Relaxed structures from a DFT study of these cases:
- P on Ru's site in Ru (P63/mmc)
- interstitial P in Ru (P63/mmc)

They can include metastable forms and reference structures, such as a clean host or a free molecule. Learned potentials proposed many of the starting structures, and made any amorphous part.

A periodic cell (1 P and 216 Ru atoms), relaxed in r2SCAN:
217
Lattice="12.1703 -7.0265 0 0 -14.0531 0 0 0 -17.0541" pbc="T T T"
Ru 8.11 -17.168 -15.986
Ru 10.814 -17.148 -15.986
Ru 4.083 -14.844 -15.986
Ru 6.774 -14.834 -15.985
Ru 9.46 -14.823 -15.985
Ru 2.742 -12.47 -15.971
Ru 5.418 -12.493 -15.986
Ru 8.107 -12.502 -15.985
Ru 10.813 -12.498 -15.986
Ru 6.754 -10.154 -15.986
Ru 9.444 -10.167 -15.986
Ru 1.357 -10.121 -15.986
Ru 4.06 -10.141 -15.986
Ru 0 -7.799 -15.986
Ru 2.711 -7.797 -15.985
Ru 5.397 -7.807 -15.985
Ru 8.087 -7.818 -15.986
Ru 1.358 -5.472 -15.986
Ru 4.063 -5.476 -15.985
Ru 6.753 -5.466 -15.986
Ru 9.428 -5.443 -15.971
Ru 0 -3.166 -15.971
Ru 2.727 -3.141 -15.986
Ru 5.416 -3.127 -15.986
Ru 0 -12.276 -15.864
Ru 10.631 -7.915 -15.864
Ru 1.539 -0.888 -15.864
Ru 8.117 -15.613 -13.852
Ru 6.761 -13.276 -13.852
Ru 9.462 -13.27 -13.852
Ru 5.406 -10.932 -13.853
Ru 4.053 -8.586 -13.852
Ru 0 -6.242 -13.853
Ru 2.708 -6.244 -13.852
Ru 5.409 -6.25 -13.852
Ru 6.764 -3.905 -13.853
Ru 9.46 -17.949 -13.842
Ru 5.422 -15.617 -13.848
Ru 10.814 -15.602 -13.848
Ru 1.369 -13.263 -13.815
Ru 4.067 -13.271 -13.842
Ru 0 -10.88 -13.777
Ru 2.71 -10.922 -13.842
Ru 8.105 -10.94 -13.848
Ru 10.814 -10.939 -13.842
Ru 1.356 -8.576 -13.848
Ru 6.749 -8.591 -13.848
Ru 9.422 -8.613 -13.777
Ru 8.104 -6.245 -13.842
Ru 10.801 -6.236 -13.815
Ru 1.356 -3.913 -13.842
Ru 4.065 -3.913 -13.848
Ru 0 -1.581 -13.815
Ru 2.748 -1.586 -13.777
Ru 8.112 -17.175 -11.72
Ru 10.808 -17.165 -11.709
Ru 4.071 -14.83 -11.709
Ru 6.765 -14.835 -11.72
Ru 9.465 -14.83 -11.72
Ru 0 -12.487 -11.712
Ru 2.712 -12.487 -11.716
Ru 5.411 -12.491 -11.72
Ru 8.111 -12.494 -11.72
Ru 10.818 -12.493 -11.72
Ru 6.758 -10.151 -11.72
Ru 9.462 -10.164 -11.709
Ru 1.363 -10.139 -11.709
Ru 4.058 -10.148 -11.72
Ru 0 -7.804 -11.72
Ru 2.705 -7.804 -11.72
Ru 5.406 -7.808 -11.72
Ru 8.099 -7.804 -11.709
Ru 10.814 -7.81 -11.712
Ru 1.353 -5.467 -11.72
Ru 4.059 -5.468 -11.72
Ru 6.76 -5.465 -11.72
Ru 9.458 -5.461 -11.716
Ru 0 -3.132 -11.716
Ru 2.709 -3.137 -11.709
Ru 5.412 -3.125 -11.72
Ru 1.356 -0.783 -11.712
Ru 9.463 -17.956 -9.588
Ru 5.412 -15.617 -9.59
Ru 8.114 -15.614 -9.591
Ru 10.818 -15.611 -9.59
Ru 1.353 -13.272 -9.592
Ru 4.059 -13.27 -9.588
Ru 6.762 -13.273 -9.591
Ru 9.465 -13.272 -9.591
Ru 0 -10.928 -9.59
Ru 2.708 -10.93 -9.588
Ru 5.41 -10.93 -9.592
Ru 8.11 -10.932 -9.59
Ru 10.819 -10.933 -9.588
Ru 1.352 -8.584 -9.59
Ru 4.056 -8.587 -9.591
Ru 6.758 -8.59 -9.59
Ru 9.464 -8.589 -9.59
Ru 0 -6.247 -9.592
Ru 2.705 -6.246 -9.591
Ru 5.409 -6.246 -9.591
Ru 8.112 -6.243 -9.588
Ru 10.817 -6.245 -9.592
Ru 1.351 -3.907 -9.588
Ru 4.06 -3.906 -9.59
Ru 6.761 -3.903 -9.592
Ru 0 -1.562 -9.592
Ru 2.707 -1.563 -9.59
Ru 8.11 -17.174 -7.464
Ru 10.819 -17.173 -7.466
Ru 4.059 -14.836 -7.466
Ru 6.762 -14.833 -7.463
Ru 9.465 -14.834 -7.463
Ru 0 -12.491 -7.462
Ru 2.707 -12.49 -7.465
Ru 5.412 -12.49 -7.464
Ru 8.114 -12.492 -7.463
Ru 10.818 -12.495 -7.464
Ru 1.351 -10.147 -7.466
Ru 4.06 -10.148 -7.464
Ru 6.761 -10.15 -7.462
Ru 9.463 -10.15 -7.466
Ru 0 -7.806 -7.462
Ru 2.705 -7.807 -7.463
Ru 5.409 -7.807 -7.463
Ru 8.112 -7.81 -7.466
Ru 10.817 -7.808 -7.462
Ru 1.352 -5.469 -7.464
Ru 4.056 -5.466 -7.463
Ru 6.758 -5.463 -7.464
Ru 9.464 -5.464 -7.465
Ru 0 -3.126 -7.465
Ru 2.708 -3.123 -7.466
Ru 5.41 -3.123 -7.462
Ru 1.353 -0.781 -7.462
Ru 9.462 -17.942 -5.345
Ru 5.411 -15.615 -5.335
Ru 8.111 -15.612 -5.334
Ru 10.818 -15.613 -5.335
Ru 1.356 -13.27 -5.342
Ru 4.071 -13.276 -5.345
Ru 6.765 -13.271 -5.334
Ru 9.465 -13.276 -5.334
Ru 0 -10.922 -5.339
Ru 2.709 -10.916 -5.345
Ru 5.412 -10.929 -5.334
Ru 8.112 -10.931 -5.335
Ru 10.808 -10.941 -5.345
Ru 1.353 -8.586 -5.335
Ru 4.059 -8.586 -5.334
Ru 6.76 -8.588 -5.335
Ru 9.458 -8.592 -5.339
Ru 0 -6.249 -5.334
Ru 2.705 -6.249 -5.334
Ru 5.406 -6.245 -5.334
Ru 8.099 -6.249 -5.345
Ru 10.814 -6.244 -5.342
Ru 1.363 -3.914 -5.345
Ru 4.058 -3.905 -5.335
Ru 6.758 -3.902 -5.334
Ru 0 -1.566 -5.342
Ru 2.712 -1.566 -5.339
Ru 2.748 -12.467 -3.277
Ru 9.422 -5.44 -3.277
Ru 0 -3.173 -3.277
Ru 8.105 -17.166 -3.206
Ru 10.814 -17.167 -3.212
Ru 4.067 -14.835 -3.212
Ru 6.761 -14.83 -3.202
Ru 9.462 -14.836 -3.202
Ru 0 -12.472 -3.239
Ru 5.422 -12.489 -3.206
Ru 8.117 -12.493 -3.202
Ru 10.814 -12.504 -3.206
Ru 9.46 -10.157 -3.212
Ru 1.356 -10.14 -3.212
Ru 4.065 -10.14 -3.206
Ru 6.764 -10.148 -3.201
Ru 0 -7.811 -3.201
Ru 2.708 -7.809 -3.202
Ru 5.409 -7.803 -3.202
Ru 8.104 -7.808 -3.212
Ru 10.801 -7.817 -3.239
Ru 1.356 -5.477 -3.206
Ru 4.053 -5.467 -3.202
Ru 6.749 -5.463 -3.206
Ru 2.71 -3.131 -3.212
Ru 5.406 -3.121 -3.201
Ru 1.369 -0.791 -3.239
Ru 1.539 -13.165 -1.191
Ru 10.632 -6.138 -1.191
Ru 0 -1.777 -1.191
Ru 9.444 -17.939 -1.068
Ru 5.418 -15.613 -1.069
Ru 8.107 -15.604 -1.07
Ru 10.813 -15.608 -1.069
Ru 4.083 -13.262 -1.068
Ru 6.774 -13.272 -1.07
Ru 9.46 -13.283 -1.07
Ru 10.814 -10.958 -1.068
Ru 0 -10.887 -1.083
Ru 2.727 -10.912 -1.068
Ru 5.416 -10.926 -1.068
Ru 8.11 -10.938 -1.069
Ru 1.358 -8.581 -1.069
Ru 4.063 -8.577 -1.07
Ru 6.753 -8.587 -1.069
Ru 9.428 -8.61 -1.083
Ru 0 -6.254 -1.068
Ru 2.711 -6.256 -1.07
Ru 5.397 -6.246 -1.07
Ru 8.087 -6.235 -1.068
Ru 1.357 -3.932 -1.068
Ru 4.06 -3.912 -1.069
Ru 6.754 -3.899 -1.068
Ru 2.742 -1.583 -1.083
P 0 0 0

A periodic cell (1 P and 215 Ru atoms), relaxed in r2SCAN:
216
Lattice="12.1703 -7.0265 0 0 -14.0531 0 0 0 -17.0541" pbc="T T T"
Ru 9.454 -19.504 -15.988
Ru 8.11 -17.174 -15.988
Ru 10.8 -17.173 -15.988
Ru 9.475 -14.852 -15.988
Ru 4.056 -14.833 -15.988
Ru 6.76 -14.833 -15.988
P 0 -12.492 -15.988
Ru 2.716 -12.478 -15.988
Ru 5.389 -12.491 -15.988
Ru 8.114 -12.492 -15.988
Ru 10.818 -12.493 -15.988
Ru 1.37 -10.146 -15.988
Ru 4.06 -10.147 -15.988
Ru 6.763 -10.149 -15.988
Ru 9.477 -10.132 -15.988
Ru 0 -7.808 -15.988
Ru 2.695 -7.825 -15.988
Ru 5.41 -7.807 -15.988
Ru 8.114 -7.807 -15.988
Ru 10.824 -7.824 -15.988
Ru 1.352 -5.467 -15.988
Ru 4.057 -5.465 -15.988
Ru 6.782 -5.464 -15.988
Ru 0 -3.127 -15.988
Ru 2.694 -3.106 -15.988
Ru 5.408 -3.122 -15.988
Ru 1.346 -0.798 -15.988
Ru 10.829 -20.292 -13.86
Ru 9.461 -17.954 -13.852
Ru 5.408 -15.614 -13.856
Ru 8.113 -15.614 -13.854
Ru 10.818 -15.614 -13.855
Ru 1.341 -13.266 -13.86
Ru 4.058 -13.273 -13.855
Ru 6.76 -13.27 -13.859
Ru 9.464 -13.274 -13.859
Ru 0 -10.943 -13.86
Ru 2.709 -10.927 -13.852
Ru 5.41 -10.93 -13.854
Ru 8.116 -10.93 -13.859
Ru 10.818 -10.931 -13.854
Ru 1.352 -8.587 -13.855
Ru 4.058 -8.587 -13.854
Ru 6.763 -8.587 -13.856
Ru 9.465 -8.589 -13.855
Ru 0 -6.247 -13.856
Ru 2.706 -6.248 -13.859
Ru 5.41 -6.244 -13.859
Ru 8.113 -6.246 -13.855
Ru 1.353 -3.905 -13.854
Ru 4.055 -3.904 -13.859
Ru 6.76 -3.903 -13.854
Ru 0 -1.567 -13.852
Ru 2.705 -1.562 -13.855
Ru 8.114 -17.176 -11.726
Ru 10.819 -17.176 -11.725
Ru 4.056 -14.833 -11.725
Ru 6.76 -14.834 -11.725
Ru 9.466 -14.833 -11.724
Ru 0 -12.492 -11.74
Ru 2.704 -12.492 -11.725
Ru 5.409 -12.492 -11.724
Ru 8.114 -12.492 -11.727
Ru 10.819 -12.493 -11.725
Ru 1.351 -10.15 -11.725
Ru 4.056 -10.15 -11.726
Ru 6.762 -10.149 -11.725
Ru 9.466 -10.15 -11.724
Ru 0 -7.808 -11.725
Ru 2.705 -7.807 -11.724
Ru 5.41 -7.807 -11.725
Ru 8.115 -7.807 -11.725
Ru 10.818 -7.806 -11.725
Ru 1.352 -5.466 -11.725
Ru 4.057 -5.465 -11.727
Ru 6.761 -5.465 -11.724
Ru 9.467 -5.466 -11.725
Ru 0 -3.122 -11.726
Ru 2.705 -3.123 -11.724
Ru 5.408 -3.122 -11.725
Ru 1.352 -0.78 -11.725
Ru 9.468 -17.958 -9.601
Ru 5.408 -15.614 -9.592
Ru 8.114 -15.615 -9.594
Ru 10.817 -15.615 -9.592
Ru 1.351 -13.272 -9.595
Ru 4.057 -13.271 -9.592
Ru 6.762 -13.273 -9.593
Ru 9.466 -13.272 -9.593
Ru 0 -10.931 -9.595
Ru 2.702 -10.932 -9.601
Ru 5.409 -10.93 -9.594
Ru 8.113 -10.93 -9.593
Ru 10.818 -10.93 -9.594
Ru 1.354 -8.589 -9.592
Ru 4.057 -8.588 -9.594
Ru 6.762 -8.588 -9.592
Ru 9.467 -8.589 -9.592
Ru 0 -6.247 -9.592
Ru 2.704 -6.245 -9.593
Ru 5.409 -6.247 -9.593
Ru 8.113 -6.244 -9.592
Ru 10.819 -6.245 -9.595
Ru 1.352 -3.903 -9.594
Ru 4.058 -3.904 -9.593
Ru 6.762 -3.904 -9.594
Ru 0 -1.559 -9.601
Ru 2.703 -1.562 -9.592
Ru 8.117 -17.178 -7.461
Ru 10.818 -17.177 -7.461
Ru 4.057 -14.834 -7.461
Ru 6.761 -14.835 -7.461
Ru 9.467 -14.834 -7.461
Ru 0 -12.492 -7.461
Ru 2.704 -12.491 -7.461
Ru 5.408 -12.492 -7.461
Ru 8.114 -12.492 -7.461
Ru 10.819 -12.491 -7.461
Ru 1.353 -10.15 -7.461
Ru 4.054 -10.151 -7.461
Ru 6.761 -10.149 -7.461
Ru 9.466 -10.149 -7.461
Ru 0 -7.807 -7.461
Ru 2.704 -7.807 -7.461
Ru 5.409 -7.808 -7.461
Ru 8.113 -7.807 -7.461
Ru 10.819 -7.807 -7.461
Ru 1.351 -5.465 -7.461
Ru 4.057 -5.465 -7.461
Ru 6.762 -5.466 -7.461
Ru 9.466 -5.464 -7.461
Ru 0 -3.119 -7.461
Ru 2.705 -3.122 -7.461
Ru 5.41 -3.122 -7.461
Ru 1.351 -0.781 -7.461
Ru 9.468 -17.958 -5.322
Ru 5.408 -15.614 -5.33
Ru 8.114 -15.615 -5.329
Ru 10.817 -15.615 -5.331
Ru 1.351 -13.272 -5.327
Ru 4.057 -13.271 -5.331
Ru 6.762 -13.273 -5.329
Ru 9.466 -13.272 -5.329
Ru 0 -10.931 -5.327
Ru 2.702 -10.932 -5.322
Ru 5.409 -10.93 -5.329
Ru 8.113 -10.93 -5.329
Ru 10.818 -10.93 -5.329
Ru 1.354 -8.589 -5.331
Ru 4.057 -8.588 -5.329
Ru 6.762 -8.588 -5.33
Ru 9.467 -8.589 -5.331
Ru 0 -6.247 -5.33
Ru 2.704 -6.245 -5.329
Ru 5.409 -6.247 -5.329
Ru 8.113 -6.244 -5.331
Ru 10.819 -6.245 -5.327
Ru 1.352 -3.903 -5.329
Ru 4.058 -3.904 -5.329
Ru 6.762 -3.904 -5.329
Ru 0 -1.559 -5.322
Ru 2.703 -1.562 -5.331
Ru 8.114 -17.176 -3.197
Ru 10.819 -17.176 -3.198
Ru 4.056 -14.833 -3.197
Ru 6.76 -14.834 -3.197
Ru 9.466 -14.833 -3.199
Ru 0 -12.492 -3.182
Ru 2.704 -12.492 -3.198
Ru 5.409 -12.492 -3.199
Ru 8.114 -12.492 -3.195
Ru 10.819 -12.493 -3.197
Ru 1.351 -10.15 -3.198
Ru 4.056 -10.15 -3.197
Ru 6.762 -10.149 -3.197
Ru 9.466 -10.15 -3.199
Ru 0 -7.808 -3.197
Ru 2.705 -7.807 -3.199
Ru 5.41 -7.807 -3.197
Ru 8.115 -7.807 -3.197
Ru 10.818 -7.806 -3.198
Ru 1.352 -5.466 -3.197
Ru 4.057 -5.465 -3.195
Ru 6.761 -5.465 -3.199
Ru 9.467 -5.466 -3.198
Ru 0 -3.122 -3.197
Ru 2.705 -3.123 -3.199
Ru 5.408 -3.122 -3.197
Ru 1.352 -0.78 -3.198
Ru 10.829 -20.292 -1.062
Ru 9.461 -17.954 -1.07
Ru 5.408 -15.614 -1.066
Ru 8.113 -15.614 -1.068
Ru 10.818 -15.614 -1.068
Ru 1.341 -13.266 -1.062
Ru 4.058 -13.273 -1.068
Ru 6.76 -13.27 -1.064
Ru 9.464 -13.274 -1.064
Ru 0 -10.943 -1.062
Ru 2.709 -10.927 -1.07
Ru 5.41 -10.93 -1.068
Ru 8.116 -10.93 -1.064
Ru 10.818 -10.931 -1.068
Ru 1.352 -8.587 -1.068
Ru 4.058 -8.587 -1.068
Ru 6.763 -8.587 -1.066
Ru 9.465 -8.589 -1.068
Ru 0 -6.247 -1.066
Ru 2.706 -6.248 -1.064
Ru 5.41 -6.244 -1.064
Ru 8.113 -6.246 -1.068
Ru 1.353 -3.905 -1.068
Ru 4.055 -3.904 -1.064
Ru 6.76 -3.903 -1.068
Ru 0 -1.567 -1.07
Ru 2.705 -1.562 -1.068
